Relaxed structures from a DFT study of RuCp adsorbed on Ru(0001)

They can include metastable forms and reference structures, such as a clean host or a free molecule. Learned potentials proposed many of the starting structures, and made any amorphous part.

A slab (C5H5Ru65), relaxed in rev-vdW-DF2 with the first 32 atoms held:
75
Lattice="10.8425 0 0 -5.4212 9.3898 0 0 0 25" pbc="T T F"
Ru 0 1.565 6
Ru 2.711 1.565 6
Ru 5.421 1.565 6
Ru 8.132 1.565 6
Ru -1.355 3.912 6
Ru 1.355 3.912 6
Ru 4.066 3.912 6
Ru 6.777 3.912 6
Ru -2.711 6.26 6
Ru 0 6.26 6
Ru 2.711 6.26 6
Ru 5.421 6.26 6
Ru -4.066 8.607 6
Ru -1.355 8.607 6
Ru 1.355 8.607 6
Ru 4.066 8.607 6
Ru 1.355 0.783 8.138
Ru 4.066 0.783 8.138
Ru 6.777 0.783 8.138
Ru 9.487 0.783 8.138
Ru 0 3.13 8.138
Ru 2.711 3.13 8.138
Ru 5.421 3.13 8.138
Ru 8.132 3.13 8.138
Ru -1.355 5.477 8.138
Ru 1.355 5.477 8.138
Ru 4.066 5.477 8.138
Ru 6.777 5.477 8.138
Ru -2.711 7.825 8.138
Ru 0 7.825 8.138
Ru 2.711 7.825 8.138
Ru 5.421 7.825 8.138
Ru -0.002 1.558 10.264
Ru 2.714 1.563 10.265
Ru 5.428 1.564 10.267
Ru 8.141 1.558 10.261
Ru -1.349 3.909 10.274
Ru 1.36 3.917 10.265
Ru 4.072 3.908 10.264
Ru 6.781 3.915 10.264
Ru -2.711 6.255 10.263
Ru 0.011 6.255 10.261
Ru 2.72 6.26 10.284
Ru 5.427 6.257 10.285
Ru -4.059 8.604 10.264
Ru -1.351 8.602 10.267
Ru 1.361 8.604 10.261
Ru 4.071 8.6 10.285
Ru 1.351 0.787 12.334
Ru 4.07 0.78 12.326
Ru 6.776 0.784 12.333
Ru 9.489 0.768 12.342
Ru 2.705 3.131 12.334
Ru 5.426 3.127 12.335
Ru 1.369 5.484 12.342
Ru 4.067 5.464 12.335
Ru 6.775 5.478 12.345
Ru -2.705 7.822 12.335
Ru -0.001 7.825 12.333
Ru 2.705 7.828 12.336
Ru 5.434 7.831 12.335
Ru 0.12 3.061 12.373
Ru 8.006 3.052 12.376
Ru -1.351 5.625 12.379
Ru -1.361 3.921 14.129
H 9.832 1.631 16.021
H 7.419 2.858 16.02
C 8.386 3.352 16.041
H 0.902 3.543 16.044
H -3 5.533 16.046
C -1.182 2.704 16.052
C -0.171 3.713 16.056
C -2.232 4.764 16.064
C -0.822 4.989 16.067
H -0.33 5.958 16.061

A slab (C5H5Ru65), relaxed in rev-vdW-DF2 with the first 32 atoms held:
75
Lattice="10.8425 0 0 -5.4212 9.3898 0 0 0 25" pbc="T T F"
Ru 0 1.565 6
Ru 2.711 1.565 6
Ru 5.421 1.565 6
Ru 8.132 1.565 6
Ru -1.355 3.912 6
Ru 1.355 3.912 6
Ru 4.066 3.912 6
Ru 6.777 3.912 6
Ru -2.711 6.26 6
Ru 0 6.26 6
Ru 2.711 6.26 6
Ru 5.421 6.26 6
Ru -4.066 8.607 6
Ru -1.355 8.607 6
Ru 1.355 8.607 6
Ru 4.066 8.607 6
Ru 1.355 0.783 8.138
Ru 4.066 0.783 8.138
Ru 6.777 0.783 8.138
Ru 9.487 0.783 8.138
Ru 0 3.13 8.138
Ru 2.711 3.13 8.138
Ru 5.421 3.13 8.138
Ru 8.132 3.13 8.138
Ru -1.355 5.477 8.138
Ru 1.355 5.477 8.138
Ru 4.066 5.477 8.138
Ru 6.777 5.477 8.138
Ru -2.711 7.825 8.138
Ru 0 7.825 8.138
Ru 2.711 7.825 8.138
Ru 5.421 7.825 8.138
Ru -4.055 8.618 10.242
Ru 1.341 8.615 10.237
Ru -0.014 1.542 10.291
Ru 2.725 1.568 10.273
Ru 5.421 1.567 10.258
Ru 8.152 1.551 10.281
Ru -1.348 3.914 10.267
Ru 1.359 3.903 10.274
Ru 4.075 3.912 10.269
Ru 6.775 3.906 10.269
Ru 2.714 6.25 10.266
Ru -2.702 6.256 10.258
Ru 0 6.26 10.269
Ru 5.426 6.269 10.284
Ru -1.349 8.601 10.256
Ru 4.072 8.601 10.275
Ru 1.41 0.794 12.323
Ru 4.059 0.768 12.319
Ru 0.04 3.136 12.321
Ru 2.719 3.143 12.324
Ru 5.392 3.159 12.318
Ru -1.345 5.487 12.324
Ru 1.343 5.469 12.333
Ru 6.782 5.475 12.33
Ru 2.552 7.742 12.337
Ru -2.725 7.825 12.331
Ru 0.001 7.818 12.325
Ru 6.766 0.769 12.375
Ru 8.144 3.168 12.367
Ru 4.085 5.485 12.384
Ru 5.567 7.782 12.37
Ru 9.533 0.825 12.523
C 8.307 1.914 14.215
Ru 3.985 7.929 14.166
H 8.081 3.045 14.292
C 7.255 0.942 14.543
C 9.575 1.431 14.718
H 6.27 1.277 14.889
H -0.41 2.078 14.915
C 2.509 9.261 15.285
C 9.314 0.209 15.477
H 1.949 8.534 15.877
H 4.524 9.27 16.311
